Relaxed structures from a DFT study of WSi2 (I4/mmm); C11b structure, in compression along [001]

They can include metastable forms, forms that only their symmetry keeps from distorting, and reference structures, such as a clean host or a free molecule. Many lattices were held, and may come from another functional.

The crystal (WSi2), relaxed in r2SCAN with its compressive strain held at 0.8% and its other strains free:
{"group": "I4/mmm", "cell": {"a": 3.215, "c": 7.738}, "sites": [["Si", "4e", 0, 0, 0.3348], ["W", "2a", 0, 0, 0]]}

The crystal (WSi2), relaxed in r2SCAN with its compressive strain held at 2% and its other strains free:
{"group": "I4/mmm", "cell": {"a": 3.222, "c": 7.644}, "sites": [["Si", "4e", 0, 0, 0.3346], ["W", "2a", 0, 0, 0]]}

The crystal (WSi2), relaxed in r2SCAN with its compressive strain held at 4% and its other strains free:
{"group": "I4/mmm", "cell": {"a": 3.234, "c": 7.488}, "sites": [["Si", "4e", 0, 0, 0.3346], ["W", "2a", 0, 0, 0]]}

The crystal (WSi2), relaxed in r2SCAN with its compressive strain held at 6% and its other strains free:
{"group": "I4/mmm", "cell": {"a": 3.246, "c": 7.332}, "sites": [["Si", "4e", 0, 0, 0.3347], ["W", "2a", 0, 0, 0]]}

The crystal (WSi2), relaxed in r2SCAN with its compressive strain held at 8% and its other strains free:
{"group": "I4/mmm", "cell": {"a": 3.259, "c": 7.176}, "sites": [["Si", "4e", 0, 0, 0.3349], ["W", "2a", 0, 0, 0]]}

The crystal (WSi2), relaxed in r2SCAN with its compressive strain held at 10% and its other strains free:
{"group": "I4/mmm", "cell": {"a": 3.274, "c": 7.02}, "sites": [["Si", "4e", 0, 0, 0.3353], ["W", "2a", 0, 0, 0]]}

The crystal (WSi2), relaxed in r2SCAN with its compressive strain held at 12% and its other strains free:
{"group": "I4/mmm", "cell": {"a": 3.29, "c": 6.864}, "sites": [["Si", "4e", 0, 0, 0.3356], ["W", "2a", 0, 0, 0]]}

The crystal (WSi2), relaxed in r2SCAN with its compressive strain held at 14% and its other strains free, with forces of up to 0.18 eV/Å left:
{"group": "I4/mmm", "cell": {"a": 3.316, "c": 6.708}, "sites": [["Si", "4e", 0, 0, 0.3369], ["W", "2a", 0, 0, 0]]}

The crystal (WSi2), relaxed in r2SCAN with its compressive strain held at 16% and its other strains free:
{"group": "I4/mmm", "cell": {"a": 3.354, "c": 6.552}, "sites": [["Si", "4e", 0, 0, 0.3376], ["W", "2a", 0, 0, 0]]}

The crystal (WSi2), relaxed in r2SCAN with its compressive strain held at 18% and its other strains free, with forces of up to 0.22 eV/Å left:
{"group": "I4/mmm", "cell": {"a": 3.393, "c": 6.396}, "sites": [["Si", "4e", 0, 0, 0.3391], ["W", "2a", 0, 0, 0]]}

The crystal (WSi2), relaxed in r2SCAN with its compressive strain held at 20% and its other strains free, with forces of up to 0.12 eV/Å left:
{"group": "I4/mmm", "cell": {"a": 3.425, "c": 6.24}, "sites": [["Si", "4e", 0, 0, 0.3391], ["W", "2a", 0, 0, 0]]}

The crystal (WSi2), relaxed in r2SCAN with its compressive strain held at 22% and its other strains free:
{"group": "I4/mmm", "cell": {"a": 3.446, "c": 6.084}, "sites": [["Si", "4e", 0, 0, 0.3397], ["W", "2a", 0, 0, 0]]}

The crystal (WSi2), relaxed in r2SCAN with its compressive strain held at 24% and its other strains free, with forces of up to 0.23 eV/Å left:
{"group": "I4/mmm", "cell": {"a": 3.467, "c": 5.928}, "sites": [["Si", "4e", 0, 0, 0.3395], ["W", "2a", 0, 0, 0]]}

The crystal (WSi2), relaxed in PBEsol with its compressive strain held at 0.8% and its other strains free:
{"group": "I4/mmm", "cell": {"a": 3.208, "c": 7.754}, "sites": [["Si", "4e", 0, 0, 0.3344], ["W", "2a", 0, 0, 0]]}

The crystal (WSi2), relaxed in PBEsol with its compressive strain held at 2% and its other strains free:
{"group": "I4/mmm", "cell": {"a": 3.215, "c": 7.66}, "sites": [["Si", "4e", 0, 0, 0.3343], ["W", "2a", 0, 0, 0]]}

The crystal (WSi2), relaxed in PBEsol with its compressive strain held at 4% and its other strains free:
{"group": "I4/mmm", "cell": {"a": 3.227, "c": 7.504}, "sites": [["Si", "4e", 0, 0, 0.3343], ["W", "2a", 0, 0, 0]]}

The crystal (WSi2), relaxed in PBEsol with its compressive strain held at 6% and its other strains free:
{"group": "I4/mmm", "cell": {"a": 3.239, "c": 7.347}, "sites": [["Si", "4e", 0, 0, 0.3344], ["W", "2a", 0, 0, 0]]}

The crystal (WSi2), relaxed in PBEsol with its compressive strain held at 8% and its other strains free:
{"group": "I4/mmm", "cell": {"a": 3.252, "c": 7.191}, "sites": [["Si", "4e", 0, 0, 0.3347], ["W", "2a", 0, 0, 0]]}

The crystal (WSi2), relaxed in PBEsol with its compressive strain held at 10% and its other strains free:
{"group": "I4/mmm", "cell": {"a": 3.267, "c": 7.035}, "sites": [["Si", "4e", 0, 0, 0.3351], ["W", "2a", 0, 0, 0]]}

The crystal (WSi2), relaxed in PBEsol with its compressive strain held at 12% and its other strains free:
{"group": "I4/mmm", "cell": {"a": 3.282, "c": 6.878}, "sites": [["Si", "4e", 0, 0, 0.3354], ["W", "2a", 0, 0, 0]]}

The crystal (WSi2), relaxed in PBEsol with its compressive strain held at 14% and its other strains free, with forces of up to 0.14 eV/Å left:
{"group": "I4/mmm", "cell": {"a": 3.307, "c": 6.722}, "sites": [["Si", "4e", 0, 0, 0.3366], ["W", "2a", 0, 0, 0]]}

The crystal (WSi2), relaxed in PBEsol with its compressive strain held at 16% and its other strains free:
{"group": "I4/mmm", "cell": {"a": 3.344, "c": 6.566}, "sites": [["Si", "4e", 0, 0, 0.3374], ["W", "2a", 0, 0, 0]]}

The crystal (WSi2), relaxed in PBEsol with its compressive strain held at 18% and its other strains free, with forces of up to 0.17 eV/Å left:
{"group": "I4/mmm", "cell": {"a": 3.38, "c": 6.409}, "sites": [["Si", "4e", 0, 0, 0.3389], ["W", "2a", 0, 0, 0]]}

The crystal (WSi2), relaxed in PBEsol with its compressive strain held at 20% and its other strains free:
{"group": "I4/mmm", "cell": {"a": 3.414, "c": 6.253}, "sites": [["Si", "4e", 0, 0, 0.3392], ["W", "2a", 0, 0, 0]]}

The crystal (WSi2), relaxed in PBEsol with its compressive strain held at 22% and its other strains free, with forces of up to 0.18 eV/Å left:
{"group": "I4/mmm", "cell": {"a": 3.431, "c": 6.097}, "sites": [["Si", "4e", 0, 0, 0.3393], ["W", "2a", 0, 0, 0]]}

The crystal (WSi2), relaxed in PBEsol with its compressive strain held at 30% and its other strains free:
{"group": "I4/mmm", "cell": {"a": 3.541, "c": 5.471}, "sites": [["Si", "4e", 0, 0, 0.3396], ["W", "2a", 0, 0, 0]]}

The crystal (WSi2), relaxed in RPBE with its compressive strain held at 0.8% and its other strains free:
{"group": "I4/mmm", "cell": {"a": 3.246, "c": 7.827}, "sites": [["Si", "4e", 0, 0, 0.3344], ["W", "2a", 0, 0, 0]]}

The crystal (WSi2), relaxed in RPBE with its compressive strain held at 2% and its other strains free:
{"group": "I4/mmm", "cell": {"a": 3.252, "c": 7.732}, "sites": [["Si", "4e", 0, 0, 0.3343], ["W", "2a", 0, 0, 0]]}

The crystal (WSi2), relaxed in RPBE with its compressive strain held at 4% and its other strains free:
{"group": "I4/mmm", "cell": {"a": 3.264, "c": 7.574}, "sites": [["Si", "4e", 0, 0, 0.3343], ["W", "2a", 0, 0, 0]]}

The crystal (WSi2), relaxed in RPBE with its compressive strain held at 6% and its other strains free:
{"group": "I4/mmm", "cell": {"a": 3.276, "c": 7.416}, "sites": [["Si", "4e", 0, 0, 0.3345], ["W", "2a", 0, 0, 0]]}

The crystal (WSi2), relaxed in RPBE with its compressive strain held at 8% and its other strains free:
{"group": "I4/mmm", "cell": {"a": 3.29, "c": 7.259}, "sites": [["Si", "4e", 0, 0, 0.3347], ["W", "2a", 0, 0, 0]]}

The crystal (WSi2), relaxed in RPBE with its compressive strain held at 10% and its other strains free:
{"group": "I4/mmm", "cell": {"a": 3.305, "c": 7.101}, "sites": [["Si", "4e", 0, 0, 0.3351], ["W", "2a", 0, 0, 0]]}

The crystal (WSi2), relaxed in RPBE with its compressive strain held at 12% and its other strains free:
{"group": "I4/mmm", "cell": {"a": 3.321, "c": 6.943}, "sites": [["Si", "4e", 0, 0, 0.3356], ["W", "2a", 0, 0, 0]]}

The crystal (WSi2), relaxed in RPBE with its compressive strain held at 14% and its other strains free:
{"group": "I4/mmm", "cell": {"a": 3.344, "c": 6.785}, "sites": [["Si", "4e", 0, 0, 0.3366], ["W", "2a", 0, 0, 0]]}

The crystal (WSi2), relaxed in RPBE with its compressive strain held at 16% and its other strains free, with forces of up to 0.18 eV/Å left:
{"group": "I4/mmm", "cell": {"a": 3.382, "c": 6.627}, "sites": [["Si", "4e", 0, 0, 0.3381], ["W", "2a", 0, 0, 0]]}

The crystal (WSi2), relaxed in RPBE with its compressive strain held at 18% and its other strains free:
{"group": "I4/mmm", "cell": {"a": 3.424, "c": 6.47}, "sites": [["Si", "4e", 0, 0, 0.3386], ["W", "2a", 0, 0, 0]]}

The crystal (WSi2), relaxed in RPBE with its compressive strain held at 20% and its other strains free:
{"group": "I4/mmm", "cell": {"a": 3.452, "c": 6.312}, "sites": [["Si", "4e", 0, 0, 0.3393], ["W", "2a", 0, 0, 0]]}

The crystal (WSi2), relaxed in RPBE with its compressive strain held at 22% and its other strains free, with forces of up to 0.15 eV/Å left:
{"group": "I4/mmm", "cell": {"a": 3.47, "c": 6.154}, "sites": [["Si", "4e", 0, 0, 0.3396], ["W", "2a", 0, 0, 0]]}

The crystal (WSi2), relaxed in RPBE with its compressive strain held at 24% and its other strains free:
{"group": "I4/mmm", "cell": {"a": 3.505, "c": 5.996}, "sites": [["Si", "4e", 0, 0, 0.3402], ["W", "2a", 0, 0, 0]]}

The crystal (WSi2), relaxed in RPBE with its compressive strain held at 26% and its other strains free, with forces of up to 0.12 eV/Å left:
{"group": "I4/mmm", "cell": {"a": 3.526, "c": 5.838}, "sites": [["Si", "4e", 0, 0, 0.34], ["W", "2a", 0, 0, 0]]}

The crystal (WSi2), relaxed in RPBE with its compressive strain held at 28% and its other strains free, with forces of up to 0.15 eV/Å left:
{"group": "I4/mmm", "cell": {"a": 3.554, "c": 5.681}, "sites": [["Si", "4e", 0, 0, 0.3402], ["W", "2a", 0, 0, 0]]}
